Relaxed structures: F-43m ZnSe(110) on I4mm Pb2ZrTiO6(110) [perovskite (100)]

3 cells of ZnSe(110) on 2 of Pb2ZrTiO6(110), with [001] along [1-11]; the film is strained by +2.6% and −4.0% in the plane and +0.0% along its normal. The learned potential PET-MAD placed the film on the substrate, for up to three pairs of terminations. DFT then relaxed up to 6 Å on each side of the interface, with the rest of the substrate held and the rest of the film rigid, and the same atoms of each slab alone.

The interface (60 O, 20 Pb, 30 Se, 10 Ti, 30 Zn and 10 Zr atoms), relaxed in r2SCAN+rVV10:
160
Lattice="5.7721 0 0 -0.3536 11.5387 0 0 0 51.84" pbc="T T F"
O 4.803 1.557 6.547
O 4.627 7.326 6.547
Pb 1.294 1.429 6.574
Pb 4.093 3.868 6.648
Pb 1.118 7.198 6.574
Pb 3.916 9.637 6.648
O 1.717 3.702 6.676
O 1.54 9.471 6.676
O -0.027 5.159 8.44
O -0.204 10.928 8.44
Zr 4.496 1.132 8.54
Ti 1.471 4.09 8.499
O 2.817 5.53 8.463
Zr 4.319 6.901 8.54
Ti 1.294 9.86 8.499
O 2.641 11.3 8.463
O 0.627 2.264 8.642
O 3.432 2.859 8.598
O 0.45 8.033 8.642
O 3.255 8.628 8.598
O 1.743 3.917 10.508
O 1.566 9.687 10.508
O 4.72 1.108 10.63
Pb 4.185 4.1 10.602
O 4.543 6.878 10.63
Pb 4.008 9.869 10.602
Pb 1.432 1.331 10.657
Pb 1.256 7.1 10.657
Ti 4.495 1.239 12.587
O 0.276 2.449 12.587
O 3.178 2.515 12.587
Zr 1.508 4.136 12.587
O 3.156 5.418 12.587
O 0.105 5.496 12.587
Ti 4.318 7.008 12.587
O 0.1 8.218 12.587
O 3.002 8.285 12.587
Zr 1.331 9.905 12.587
O 2.979 11.188 12.587
O -0.072 11.265 12.587
O 4.691 1.049 14.538
O 4.514 6.818 14.538
Pb 1.448 1.395 14.596
Pb 4.246 4.279 14.596
Pb 1.271 7.164 14.596
Pb 4.069 10.049 14.596
O 1.716 3.934 14.655
O 1.539 9.703 14.655
Zr 4.482 1.251 16.606
O 0.358 2.534 16.606
O 3.08 2.611 16.606
Ti 1.52 4.124 16.606
O 3.074 5.334 16.606
O 0.204 5.4 16.606
Zr 4.305 7.021 16.606
O 0.182 8.303 16.606
O 2.903 8.38 16.606
Ti 1.343 9.893 16.606
O 2.897 11.103 16.606
O 0.027 11.169 16.606
Pb 1.448 1.395 18.615
O 1.716 3.934 18.556
Pb 4.246 4.279 18.615
Pb 1.271 7.164 18.615
O 1.539 9.703 18.556
Pb 4.069 10.049 18.615
O 4.691 1.049 18.674
O 4.514 6.818 18.674
O 0.238 2.496 20.54
O 0.13 8.2 20.522
O 3.19 2.564 20.648
Zr 1.551 4.077 20.608
O 0.212 5.55 20.592
Ti 4.355 6.996 20.618
Zr 1.341 9.935 20.58
O -0.12 11.226 20.635
O 2.942 11.213 20.629
Ti 4.513 1.287 20.662
O 3.207 5.43 20.703
O 3.014 8.243 20.667
Pb 1.362 6.996 22.369
O 4.643 1.105 22.593
O 1.219 9.518 22.646
Pb 4.245 10.168 22.64
O 1.464 4.213 22.707
O 4.728 6.914 22.678
Pb 4.435 4.193 22.794
Pb 1.618 1.238 22.932
O 3.087 2.616 24.333
O 2.685 11.234 24.326
Ti 1.358 9.839 24.403
O -0.028 11.196 24.399
Ti 1.706 4.091 24.49
O 3.198 5.361 24.492
O 2.862 8.484 24.534
O 0.371 2.514 24.561
Zr 4.235 7.152 24.65
Zr 4.562 1.227 24.693
O 0.124 8.526 25.149
O 0.487 5.217 25.231
Zn -0.074 5.011 27.074
Zn -0.236 8.842 27.087
Se 4.145 10.856 27.108
Se 4.34 2.999 27.182
Se 4.188 6.871 27.384
Zn 5.656 1.2 27.931
Se 1.378 4.972 29.109
Se 1.276 8.88 29.068
Zn 2.805 10.743 29.13
Zn 3.006 3.187 29.192
Zn 2.727 6.953 29.285
Se 1.695 1.152 29.371
Zn -0.061 8.884 31.138
Zn 0.119 1.184 31.246
Se 4.39 3.095 31.205
Zn 0.041 5.043 31.157
Se 4.257 6.935 31.194
Se 4.146 10.752 31.181
Se 1.555 1.16 33.18
Zn 2.974 3.114 33.18
Se 1.437 5.006 33.18
Zn 2.856 6.96 33.18
Se 1.319 8.852 33.18
Zn 2.738 10.806 33.18
Zn 0.147 1.191 35.175
Se 4.382 3.083 35.175
Zn 0.029 5.037 35.175
Se 4.264 6.929 35.175
Zn -0.089 8.883 35.175
Se 4.146 10.775 35.175
Se 1.555 1.16 37.171
Zn 2.974 3.114 37.171
Se 1.437 5.006 37.171
Zn 2.856 6.96 37.171
Se 1.319 8.852 37.171
Zn 2.738 10.806 37.171
Zn 0.147 1.191 39.166
Se 4.382 3.083 39.166
Zn 0.029 5.037 39.166
Se 4.264 6.929 39.166
Zn -0.089 8.883 39.166
Se 4.146 10.775 39.166
Zn 2.962 3.111 41.131
Zn 2.844 6.957 41.131
Zn 2.726 10.804 41.131
Se 1.537 1.156 41.178
Se 1.419 5.003 41.178
Se 1.301 8.849 41.178
Se 4.391 3.074 43.122
Se 4.273 6.92 43.122
Se 4.155 10.767 43.122
Zn 0.167 1.179 43.242
Zn 0.049 5.025 43.242
Zn -0.069 8.871 43.242
Zn 2.563 3.12 44.644
Zn 2.445 6.967 44.644
Zn 2.327 10.813 44.644
Se 1.438 1.163 45.306
Se 1.32 5.009 45.306
Se 1.202 8.855 45.306

The strained slab of F-43m ZnSe(110) alone (30 Se and 30 Zn atoms), relaxed in r2SCAN+rVV10:
60
Lattice="5.7721 0 0 -0.3536 11.5387 0 0 0 32" pbc="T T F"
Se 4.254 3.098 6.864
Se 4.136 6.944 6.864
Se 4.019 10.79 6.864
Zn 5.498 1.21 7.525
Zn 5.38 5.056 7.526
Zn 5.263 8.902 7.526
Zn 2.987 3.117 8.932
Zn 2.869 6.964 8.931
Zn 2.751 10.811 8.932
Se 1.555 1.166 9.049
Se 1.439 5.013 9.049
Se 1.321 8.86 9.05
Zn 0.131 1.199 11.044
Se 4.359 3.091 10.995
Zn 0.014 5.045 11.043
Se 4.24 6.936 10.995
Zn -0.104 8.891 11.044
Se 4.123 10.783 10.995
Se 1.554 1.164 13.009
Zn 2.973 3.118 13.009
Se 1.436 5.01 13.009
Zn 2.855 6.964 13.009
Se 1.318 8.856 13.009
Zn 2.737 10.811 13.009
Zn 0.146 1.195 15.005
Se 4.381 3.087 15.005
Zn 0.028 5.041 15.005
Se 4.263 6.933 15.005
Zn -0.09 8.887 15.005
Se 4.145 10.779 15.005
Se 1.554 1.164 17
Zn 2.973 3.118 17
Se 1.436 5.01 17
Zn 2.855 6.964 17
Se 1.318 8.856 17
Zn 2.737 10.811 17
Zn 0.146 1.195 18.996
Se 4.381 3.087 18.996
Zn 0.028 5.041 18.996
Se 4.263 6.933 18.996
Zn -0.09 8.887 18.996
Se 4.145 10.779 18.996
Se 1.536 1.161 21.008
Zn 2.961 3.115 20.961
Se 1.418 5.007 21.008
Zn 2.844 6.962 20.961
Se 1.3 8.853 21.008
Zn 2.726 10.808 20.961
Se 4.39 3.078 22.952
Se 4.272 6.925 22.952
Se 4.155 10.771 22.952
Zn 0.166 1.183 23.072
Zn 0.048 5.03 23.072
Zn -0.07 8.876 23.072
Zn 2.562 3.125 24.473
Zn 2.444 6.971 24.473
Zn 2.326 10.817 24.473
Se 1.437 1.167 25.136
Se 1.319 5.013 25.136
Se 1.202 8.859 25.136

The interface (60 O, 20 Pb, 30 Se, 10 Ti, 30 Zn and 10 Zr atoms), relaxed in r2SCAN+rVV10:
160
Lattice="5.7721 0 0 -0.3536 11.5387 0 0 0 53.76" pbc="T T F"
O 0.216 2.483 7.429
O 3.113 5.479 7.437
O 0.039 8.253 7.429
O 2.937 11.248 7.437
O 3.178 2.519 7.516
Zr 1.514 4.131 7.513
O 0.097 5.491 7.494
O 3.001 8.288 7.516
Zr 1.337 9.9 7.513
O -0.08 11.26 7.494
Ti 4.5 1.241 7.613
Ti 4.323 7.011 7.613
Pb 1.519 1.359 9.306
Pb 4.305 4.229 9.281
Pb 1.342 7.129 9.306
Pb 4.128 9.998 9.281
O 4.66 1.079 9.408
O 4.483 6.848 9.408
O 1.671 3.965 9.46
O 1.494 9.734 9.46
O 3.076 2.591 11.441
O 2.899 8.36 11.441
Zr 4.483 1.246 11.489
O 0.354 2.541 11.478
Ti 1.515 4.126 11.481
O 3.079 5.32 11.475
O 0.221 5.396 11.464
Zr 4.306 7.015 11.489
O 0.177 8.31 11.478
Ti 1.338 9.896 11.481
O 2.903 11.089 11.475
O 0.044 11.165 11.464
O 1.716 3.934 13.406
O 1.539 9.703 13.406
O 4.691 1.049 13.523
Pb 1.448 1.395 13.464
Pb 4.246 4.279 13.464
O 4.514 6.818 13.523
Pb 1.271 7.164 13.464
Pb 4.069 10.049 13.464
Ti 4.495 1.239 15.474
O 0.276 2.449 15.474
O 3.178 2.515 15.474
Zr 1.508 4.136 15.474
O 3.156 5.418 15.474
O 0.105 5.496 15.474
Ti 4.318 7.008 15.474
O 0.1 8.218 15.474
O 3.002 8.285 15.474
Zr 1.331 9.905 15.474
O 2.979 11.188 15.474
O -0.072 11.265 15.474
O 4.691 1.049 17.424
O 4.514 6.818 17.424
Pb 1.448 1.395 17.483
O 1.716 3.934 17.542
Pb 4.246 4.279 17.483
Pb 1.271 7.164 17.483
O 1.539 9.703 17.542
Pb 4.069 10.049 17.483
Zr 4.482 1.251 19.492
O 0.358 2.534 19.492
O 3.08 2.611 19.492
Ti 1.52 4.124 19.492
O 3.074 5.334 19.492
O 0.204 5.4 19.492
Zr 4.305 7.021 19.492
O 0.182 8.303 19.492
O 2.903 8.38 19.492
Ti 1.343 9.893 19.492
O 2.897 11.103 19.492
O 0.027 11.169 19.492
O 1.566 9.722 21.395
Pb 4.06 10.013 21.402
Pb 1.407 1.331 21.489
O 1.715 3.977 21.514
Pb 4.221 4.203 21.454
Pb 1.22 7.034 21.491
O 4.739 1.131 21.556
O 4.556 6.745 21.556
O 3.145 11.034 23.323
O 0.181 11.484 23.413
O 3.364 5.223 23.496
Ti 4.234 7.006 23.512
O 2.805 8.131 23.473
O -0.078 8.364 23.502
Zr 1.339 9.861 23.461
Ti 4.449 1.209 23.563
O 3.01 2.357 23.63
Zr 1.573 4.031 23.635
O 0.422 5.672 23.611
O 0.104 2.627 23.69
O 4.47 6.786 25.346
O 4.69 0.749 25.356
Pb 1.265 0.973 25.407
Pb 1.037 7.061 25.357
Pb 3.933 10.019 25.434
Pb 4.258 4.475 25.544
O 1.663 10.109 25.46
O 1.944 4.342 25.807
Zn 1.483 4.2 27.721
Se 0.106 2.26 28.153
Se 0.042 6.105 28.23
Se -0.054 9.99 28.249
Zn 1.408 0.442 28.884
Zn 1.175 8.068 28.851
Se 2.942 4.183 29.999
Zn 4.617 2.46 30.206
Zn 4.478 6.002 30.239
Se 3.26 0.404 30.33
Se 3.018 8.009 30.319
Zn 4.373 10.003 30.258
Zn 1.721 4.227 32.144
Se 0.236 2.304 32.224
Se 0.122 6.091 32.232
Zn 1.767 0.41 32.271
Zn 1.531 8.059 32.267
Se 0.02 9.971 32.252
Se 3.191 0.353 34.225
Zn 4.611 2.307 34.225
Se 3.073 4.199 34.225
Zn 4.493 6.153 34.225
Se 2.956 8.046 34.225
Zn 4.375 10 34.225
Zn 1.784 0.384 36.221
Se 0.246 2.276 36.221
Zn 1.666 4.23 36.221
Se 0.128 6.122 36.221
Zn 1.548 8.077 36.221
Se 0.011 9.969 36.221
Se 3.191 0.353 38.216
Zn 4.611 2.307 38.216
Se 3.073 4.199 38.216
Zn 4.493 6.153 38.216
Se 2.956 8.046 38.216
Zn 4.375 10 38.216
Zn 1.784 0.384 40.212
Se 0.246 2.276 40.212
Zn 1.666 4.23 40.212
Se 0.128 6.122 40.212
Zn 1.548 8.077 40.212
Se 0.011 9.969 40.212
Se 3.173 0.35 42.224
Zn 4.599 2.305 42.177
Se 3.055 4.196 42.224
Zn 4.481 6.151 42.177
Se 2.938 8.042 42.224
Zn 4.363 9.997 42.177
Se 0.256 2.268 44.168
Se 0.138 6.114 44.168
Se 0.02 9.96 44.168
Zn 1.803 0.372 44.288
Zn 1.685 4.219 44.288
Zn 1.567 8.065 44.288
Zn 4.199 2.314 45.689
Zn 4.081 6.16 45.689
Zn 3.964 10.006 45.689
Se 3.075 0.356 46.352
Se 2.957 4.202 46.352
Se 2.839 8.049 46.352
